Relaxed structures from a DFT study of N on O's site next to Ta on Zr's site in ZrO2 (P21/c); at a 4-fold site of O

They can include metastable forms, forms that only their symmetry keeps from distorting, and reference structures, such as a clean host or a free molecule. Many lattices were held, and may come from another functional. Learned potentials proposed many of the starting structures, and made any amorphous part.

A supercell with the defect (1 N, 47 O, 1 Ta and 23 Zr atoms), relaxed in r2SCAN:
72
Lattice="-6.0151 5.2249 5.2704 -6.0151 -5.2249 5.2704 3.43 0 10.5114" pbc="T T T"
O -3.491 0.884 3.448
Zr -1.735 -0.223 3.757
Zr -4.669 -2.834 4.175
Zr -4.683 2.389 4.158
O -2.956 -1.724 4.454
O -1.094 1.311 5.158
O -5.78 -1.266 5.393
N -0.57 -1.182 5.427
O -5.771 3.962 5.377
O -3.92 -3.492 6.061
O -3.921 1.734 6.074
Zr -2.155 -2.354 6.359
Zr -2.196 2.838 6.356
Ta 0.015 0.186 6.735
Zr -5.106 0.227 6.807
O -3.398 -0.899 7.117
O -1.485 1.283 7.702
O -6.681 -3.877 7.785
O -6.688 1.346 7.785
O -6.209 -1.342 8.023
O -1.012 -1.292 8.023
O -6.198 3.882 7.997
O -4.346 -4.336 8.7
O 0.769 0.843 8.66
O -9.51 0.877 8.707
O -4.347 0.889 8.71
Zr -7.777 -0.212 9.007
Zr -2.648 -0.228 9.007
Zr 2.515 -0.21 8.983
Zr -5.551 -2.835 9.412
Zr -5.563 2.432 9.444
O -3.828 -1.75 9.747
O -8.969 -1.729 9.721
O -3.793 3.482 9.706
O -7.117 1.27 10.417
O -1.961 1.276 10.381
O -6.632 -1.263 10.648
O -1.5 -1.28 10.651
O -4.768 1.719 11.342
O 0.375 1.719 11.311
O -4.821 -3.59 11.352
Zr -3.06 -2.406 11.641
Zr -3.062 2.833 11.612
Zr -11.115 0.23 12.053
Zr -5.972 0.225 12.057
Zr -0.808 0.212 12.053
O -9.392 -0.868 12.348
O 0.906 -0.893 12.341
O -4.317 4.373 12.317
O -4.265 -0.915 12.356
O -2.404 -3.891 13.032
O -2.394 1.336 13.02
O -7.53 1.364 13.052
O -7.078 -1.366 13.277
O -1.921 -1.352 13.268
O -1.959 3.88 13.252
O -5.213 0.87 13.972
Zr -8.641 -0.217 14.262
Zr -3.484 -0.224 14.259
Zr -6.393 -2.847 14.672
Zr -6.398 2.395 14.69
O -4.673 -1.749 14.969
O -4.67 3.486 14.968
O -2.837 -3.955 15.657
O -7.985 1.268 15.678
O -2.821 1.27 15.66
O -7.49 -1.27 15.907
O -5.647 1.731 16.592
Zr -3.92 -2.392 16.886
Zr -3.912 2.837 16.885
Zr -6.834 0.218 17.31
O -5.114 -0.887 17.605

A supercell with the defect (1 N, 47 O, 1 Ta and 23 Zr atoms), relaxed in HSE06:
72
Lattice="-6.0151 5.2249 5.2704 -6.0151 -5.2249 5.2704 3.43 0 10.5114" pbc="T T T"
O -3.479 0.906 3.427
Zr -1.74 -0.224 3.76
Zr -4.664 -2.838 4.178
Zr -4.68 2.387 4.16
O -2.969 -1.704 4.478
O -1.084 1.317 5.146
O -5.792 -1.267 5.402
N -0.582 -1.179 5.436
O -5.785 3.959 5.386
O -3.909 -3.513 6.042
O -3.908 1.715 6.052
Zr -2.159 -2.351 6.36
Zr -2.197 2.841 6.351
Ta 0.018 0.189 6.731
Zr -5.1 0.231 6.809
O -3.411 -0.917 7.139
O -1.472 1.281 7.69
O -6.666 -3.878 7.776
O -6.676 1.344 7.777
O -6.221 -1.341 8.031
O -1.028 -1.295 8.033
O -6.212 3.883 8.006
O 0.778 0.859 8.643
O -4.334 -4.319 8.681
O -9.498 0.897 8.686
O -4.334 0.908 8.69
Zr -7.78 -0.213 9.006
Zr -2.652 -0.23 9.006
Zr 2.508 -0.213 8.981
Zr -5.544 -2.837 9.409
Zr -5.56 2.433 9.447
O -8.983 -1.707 9.742
O -3.804 3.5 9.726
O -3.839 -1.735 9.767
O -7.105 1.275 10.408
O -1.948 1.278 10.372
O -6.645 -1.26 10.654
O -1.512 -1.28 10.661
O -4.812 -3.608 11.332
O -4.756 1.701 11.321
O 0.39 1.698 11.291
Zr -3.061 -2.403 11.642
Zr -3.066 2.835 11.609
Zr -11.111 0.228 12.054
Zr -5.967 0.228 12.056
Zr -0.801 0.216 12.055
O -4.328 4.359 12.334
O -9.404 -0.889 12.37
O -4.277 -0.934 12.376
O 0.892 -0.914 12.365
O -2.393 -3.892 13.023
O -2.381 1.334 13.012
O -7.517 1.359 13.044
O -7.089 -1.367 13.284
O -1.933 -1.351 13.277
O -1.974 3.88 13.259
O -5.2 0.889 13.95
Zr -8.643 -0.221 14.261
Zr -3.487 -0.227 14.258
Zr -6.385 -2.849 14.675
Zr -6.394 2.39 14.69
O -4.685 -1.729 14.991
O -4.684 3.505 14.989
O -2.824 -3.955 15.648
O -7.973 1.269 15.669
O -2.809 1.272 15.652
O -7.502 -1.271 15.915
O -5.635 1.71 16.57
Zr -3.921 -2.39 16.886
Zr -3.917 2.839 16.886
Zr -6.832 0.22 17.309
O -5.127 -0.908 17.627

A supercell with the defect (1 N, 47 O, 1 Ta and 23 Zr atoms), relaxed in PBEsol:
72
Lattice="-6.0151 5.2249 5.2704 -6.0151 -5.2249 5.2704 3.43 0 10.5114" pbc="T T T"
O -3.484 0.89 3.442
Zr -1.731 -0.233 3.757
Zr -4.669 -2.84 4.176
Zr -4.685 2.381 4.157
O -2.961 -1.717 4.463
O -1.092 1.307 5.158
O -5.783 -1.265 5.394
N -0.57 -1.188 5.425
O -5.774 3.963 5.378
O -3.913 -3.497 6.055
O -3.916 1.73 6.067
Zr -2.15 -2.348 6.361
Zr -2.196 2.846 6.356
Ta 0.013 0.195 6.734
Zr -5.106 0.234 6.808
O -3.403 -0.903 7.123
O -1.485 1.287 7.702
O -6.678 -3.876 7.784
O -6.685 1.346 7.785
O -6.212 -1.342 8.023
O -1.015 -1.293 8.024
O -6.201 3.881 7.997
O -4.341 -4.331 8.694
O 0.773 0.847 8.652
O -9.504 0.884 8.699
O -4.341 0.894 8.704
Zr -7.776 -0.219 9.006
Zr -2.648 -0.234 9.008
Zr 2.518 -0.216 8.982
Zr -5.554 -2.842 9.411
Zr -5.568 2.424 9.445
O -8.976 -1.724 9.728
O -3.802 3.488 9.713
O -3.833 -1.747 9.752
O -7.117 1.267 10.417
O -1.958 1.275 10.381
O -6.636 -1.263 10.648
O -1.502 -1.279 10.653
O -4.814 -3.591 11.344
O -4.764 1.713 11.335
O 0.382 1.712 11.303
Zr -3.057 -2.398 11.641
Zr -3.063 2.839 11.611
Zr -11.117 0.238 12.054
Zr -5.974 0.231 12.057
Zr -0.807 0.219 12.055
O -4.319 4.369 12.321
O -9.398 -0.873 12.356
O -4.271 -0.92 12.362
O 0.899 -0.901 12.35
O -2.401 -3.889 13.031
O -2.391 1.336 13.02
O -7.526 1.365 13.052
O -7.081 -1.366 13.278
O -1.923 -1.352 13.269
O -1.963 3.879 13.253
O -5.205 0.877 13.964
Zr -8.64 -0.224 14.263
Zr -3.482 -0.232 14.258
Zr -6.396 -2.853 14.673
Zr -6.398 2.388 14.691
O -4.68 -1.744 14.976
O -4.676 3.493 14.975
O -2.833 -3.955 15.656
O -7.981 1.268 15.677
O -2.818 1.269 15.659
O -7.495 -1.269 15.907
O -5.64 1.725 16.584
Zr -3.918 -2.384 16.885
Zr -3.908 2.844 16.885
Zr -6.837 0.226 17.309
O -5.121 -0.894 17.611

A supercell with the defect (1 N, 47 O, 1 Ta and 23 Zr atoms), relaxed in RPBE:
72
Lattice="-6.0151 5.2249 5.2704 -6.0151 -5.2249 5.2704 3.43 0 10.5114" pbc="T T T"
O -3.509 0.854 3.478
Zr -1.731 -0.227 3.756
Zr -4.672 -2.838 4.175
Zr -4.685 2.385 4.158
O -2.937 -1.754 4.422
O -1.106 1.303 5.164
O -5.767 -1.262 5.386
N -0.561 -1.188 5.415
O -5.757 3.965 5.37
O -3.937 -3.462 6.087
O -3.939 1.764 6.103
Zr -2.15 -2.351 6.357
Zr -2.194 2.842 6.357
Ta 0.012 0.187 6.736
Zr -5.11 0.231 6.809
O -3.384 -0.872 7.088
O -1.501 1.291 7.713
O -6.694 -3.872 7.791
O -6.703 1.352 7.793
O -6.196 -1.344 8.016
O -1.002 -1.297 8.015
O -6.184 3.88 7.99
O -4.361 -4.36 8.724
O -9.53 0.845 8.737
O 0.754 0.815 8.691
O -4.366 0.862 8.74
Zr -7.774 -0.215 9.007
Zr -2.648 -0.228 9.006
Zr 2.521 -0.216 8.984
Zr -5.552 -2.837 9.412
Zr -5.571 2.432 9.447
O -8.95 -1.76 9.691
O -3.81 -1.775 9.72
O -3.781 3.458 9.679
O -7.132 1.264 10.425
O -1.974 1.273 10.389
O -6.618 -1.261 10.642
O -1.486 -1.275 10.644
O 0.356 1.75 11.341
O -4.832 -3.559 11.377
O -4.784 1.744 11.371
Zr -3.055 -2.402 11.641
Zr -3.058 2.834 11.61
Zr -11.118 0.235 12.053
Zr -5.976 0.227 12.058
Zr -0.811 0.217 12.053
O -4.249 -0.889 12.328
O 0.925 -0.862 12.309
O -9.372 -0.838 12.319
O -4.298 4.393 12.293
O -2.417 -3.887 13.039
O -2.408 1.339 13.027
O -7.542 1.37 13.059
O -1.944 3.876 13.245
O -7.065 -1.368 13.271
O -1.907 -1.355 13.261
O -5.233 0.84 14.003
Zr -8.637 -0.219 14.262
Zr -3.481 -0.227 14.258
Zr -6.395 -2.849 14.673
Zr -6.401 2.391 14.691
O -4.654 -1.779 14.94
O -4.651 3.455 14.938
O -2.85 -3.96 15.665
O -7.997 1.264 15.684
O -2.834 1.267 15.667
O -7.478 -1.266 15.899
O -5.666 1.761 16.622
Zr -3.915 -2.388 16.886
Zr -3.909 2.84 16.884
Zr -6.837 0.221 17.31
O -5.094 -0.856 17.574
